Relaxed structures: P21/c Pd7Se2(001) on P4/nmm LaCuOS(001)

1 cell of Pd7Se2(001) on 2 of LaCuOS(001), with [100] along [110]; the film is strained by +4.5% and +0.7% in the plane and −3.2% along its normal. The learned potential PET-MAD placed the film on the substrate, for up to three pairs of terminations. DFT then relaxed up to 6 Å on each side of the interface, with the rest of the substrate held and the rest of the film rigid, and the same atoms of each slab alone.

The interface (12 Cu, 12 La, 12 O, 21 Pd, 12 S and 6 Se atoms), relaxed in r2SCAN+rVV10:
75
Lattice="3.9645 3.9645 0 -3.9645 3.9645 0 0 0 51.84" pbc="T T F"
Cu -0.006 3.955 6.672
Cu -0.006 7.919 6.672
S 0.002 1.972 7.457
S 0.002 5.936 7.457
La -1.98 3.966 9.209
La 1.984 3.966 9.209
O -3.962 3.965 10.448
O 0.003 3.965 10.448
O -1.981 1.983 10.466
O -1.981 5.948 10.466
La 0.002 1.982 11.727
La 0.002 5.947 11.727
S -1.982 3.965 13.32
S 1.982 3.965 13.32
Cu 0 0 14.668
Cu -1.982 1.982 14.668
Cu 1.982 1.982 14.668
Cu 0 3.965 14.668
S 0 1.982 16.016
S 0 5.947 16.016
La -1.982 3.965 17.634
La 1.982 3.965 17.634
O 0 0 18.9
O -1.982 1.982 18.9
O 1.982 1.982 18.9
O 0 3.965 18.9
La 0 1.982 20.166
La 0 5.947 20.166
S -1.982 3.965 21.784
S 1.982 3.965 21.784
Cu 0 0 23.132
Cu -1.982 1.982 23.132
Cu 1.982 1.982 23.132
Cu 0 3.965 23.132
S 0 1.982 24.48
S 0 5.947 24.48
La -1.985 3.973 26.094
La 1.98 3.972 26.097
O -0.001 0.01 27.372
O -1.989 1.994 27.365
O 1.982 1.991 27.367
O -0.003 3.971 27.351
La -0.006 1.991 28.62
La -0.004 5.955 28.641
S -1.854 4.009 30.277
S 1.876 4.011 30.282
Cu 1.773 2.021 31.433
Cu -1.83 2.068 31.477
Pd 0.019 7.756 31.464
Pd -0.084 4.314 31.993
Pd 0.151 1.908 33.522
Se 1.779 4.843 33.562
Pd -2.31 3.422 33.67
Pd -1.086 6.533 33.708
Pd -0.014 4.478 35.18
Se -2.434 5.143 35.512
Pd 2.911 4.445 35.737
Pd -2.66 2.877 36.434
Pd 0.183 2.439 37.188
Se 1.285 4.655 37.621
Pd -1.194 5.093 37.834
Pd 3.571 3.899 38.392
Pd -1.824 2.457 39.194
Pd 0.956 3.238 39.751
Se -2.583 4.725 39.964
Pd -0.182 5.736 40.479
Pd 3.036 4.417 41.214
Pd -1.144 3.412 41.613
Pd 1.365 1.969 42.057
Se 1.289 5.571 42.516
Pd -3.265 3.691 43.667
Pd -0.679 5.054 43.874
Pd -0.687 2.202 44.002
Pd 1.864 3.662 44.008
Se 1.311 1.578 45.212

The strained slab of P21/c Pd7Se2(001) alone (21 Pd and 6 Se atoms), relaxed in r2SCAN+rVV10:
27
Lattice="3.9645 3.9645 0 -3.9645 3.9645 0 0 0 26.88" pbc="T T F"
Se 1.093 5.048 6.871
Pd -0.503 1.223 7.149
Pd -1.024 4.125 7.875
Pd 1.577 3.006 8.101
Pd 0.474 6.75 8.482
Se -2.566 4.985 9.616
Pd -0.942 1.692 9.654
Pd 0.243 4.601 10.211
Pd 2.64 3.092 10.667
Pd -2.519 3.119 11.272
Pd 0.251 2.379 11.995
Se 1.316 4.706 12.393
Pd -1.163 5.144 12.606
Pd 3.602 3.95 13.165
Pd -1.793 2.508 13.966
Pd 0.986 3.289 14.523
Se -2.552 4.776 14.736
Pd -0.151 5.787 15.251
Pd 3.067 4.468 15.986
Pd -1.113 3.463 16.385
Pd 1.395 2.02 16.829
Se 1.32 5.622 17.288
Pd -3.235 3.742 18.439
Pd -0.649 5.105 18.646
Pd -0.656 2.253 18.774
Pd 1.895 3.713 18.78
Se 1.342 1.629 19.984

The interface (12 Cu, 12 La, 12 O, 21 Pd, 12 S and 6 Se atoms), relaxed in r2SCAN+rVV10:
75
Lattice="3.9645 3.9645 0 -3.9645 3.9645 0 0 0 51.84" pbc="T T F"
Cu -0.006 3.955 6.782
Cu -0.006 7.919 6.782
S 0.002 1.972 7.567
S 0.002 5.936 7.567
La -1.98 3.966 9.319
La 1.984 3.966 9.319
O -1.981 1.983 10.576
O -3.962 3.965 10.558
O 0.003 3.965 10.558
O -1.981 5.948 10.576
La 0.002 1.982 11.837
La 0.002 5.947 11.837
S -1.982 3.965 13.43
S 1.982 3.965 13.43
Cu 0 0 14.778
Cu -1.982 1.982 14.778
Cu 1.982 1.982 14.778
Cu 0 3.965 14.778
S 0 1.982 16.125
S 0 5.947 16.125
La -1.982 3.965 17.744
La 1.982 3.965 17.744
O 0 0 19.01
O -1.982 1.982 19.01
O 1.982 1.982 19.01
O 0 3.965 19.01
La 0 1.982 20.276
La 0 5.947 20.276
S -1.982 3.965 21.894
S 1.982 3.965 21.894
Cu 0 0 23.242
Cu -1.982 1.982 23.242
Cu 1.982 1.982 23.242
Cu 0 3.965 23.242
S 0 1.982 24.59
S 0 5.947 24.59
La -2.001 3.95 26.207
La 1.97 3.962 26.195
O 1.969 1.977 27.452
O -0.012 3.958 27.461
O 3.944 3.952 27.472
O 1.96 5.931 27.475
La -0.009 1.979 28.716
La -0.035 5.929 28.75
S -2.032 3.934 30.257
S 1.965 3.835 30.478
Cu -1.869 1.915 31.267
Cu 0.776 0.997 31.85
Pd -0.405 4.152 32.061
Pd 1.943 3.124 32.827
Se 0.352 6.374 33.092
Pd -0.902 1.672 33.583
Pd -2.187 4.122 34.182
Pd 0.536 4.743 34.85
Se 0.972 2.349 35.087
Pd 3.378 3.425 35.398
Pd -1.265 2.322 36.2
Pd -1.718 5.117 36.83
Se 0.53 6.207 37.338
Pd 1.015 3.743 37.475
Pd -0.178 0.579 38.033
Pd -1.621 3.113 38.835
Pd -0.84 5.892 39.392
Se 0.647 2.354 39.605
Pd 1.746 4.645 40.028
Pd -3.426 3.937 40.729
Pd -0.666 3.926 41.322
Pd 1.743 2.42 41.796
Se 0.597 5.972 42.297
Pd -1.031 1.387 42.373
Pd -2.44 4.161 43.517
Pd 0.45 4.054 43.888
Pd -0.888 6.902 44.092
Pd -1.355 1.804 44.869
Se 1.03 1.985 45.103

The strained slab of P21/c Pd7Se2(001) alone (21 Pd and 6 Se atoms), relaxed in r2SCAN+rVV10:
27
Lattice="3.9645 3.9645 0 -3.9645 3.9645 0 0 0 26.88" pbc="T T F"
Se 0.607 5.339 6.897
Pd 2.607 4.715 8.097
Pd 0.01 3.335 8.19
Pd -1.339 5.887 8.266
Pd -2.75 3.216 8.451
Se 0.646 1.36 9.527
Pd 0.622 5.038 10.098
Pd 3.072 3.554 10.504
Pd -1.035 2.545 10.903
Pd -1.858 5.182 11.55
Se 0.568 6.207 12.204
Pd 1.01 3.719 12.354
Pd -0.183 0.554 12.912
Pd -1.626 3.089 13.713
Pd -0.845 5.868 14.27
Se 0.643 2.33 14.483
Pd 1.741 4.621 14.906
Pd -3.43 3.913 15.607
Pd -0.671 3.902 16.2
Pd 1.739 2.396 16.674
Se 0.592 5.948 17.175
Pd -1.035 1.363 17.252
Pd -2.445 4.137 18.395
Pd 0.446 4.03 18.766
Pd -0.893 6.878 18.97
Pd -1.36 1.78 19.747
Se 1.025 1.961 19.981
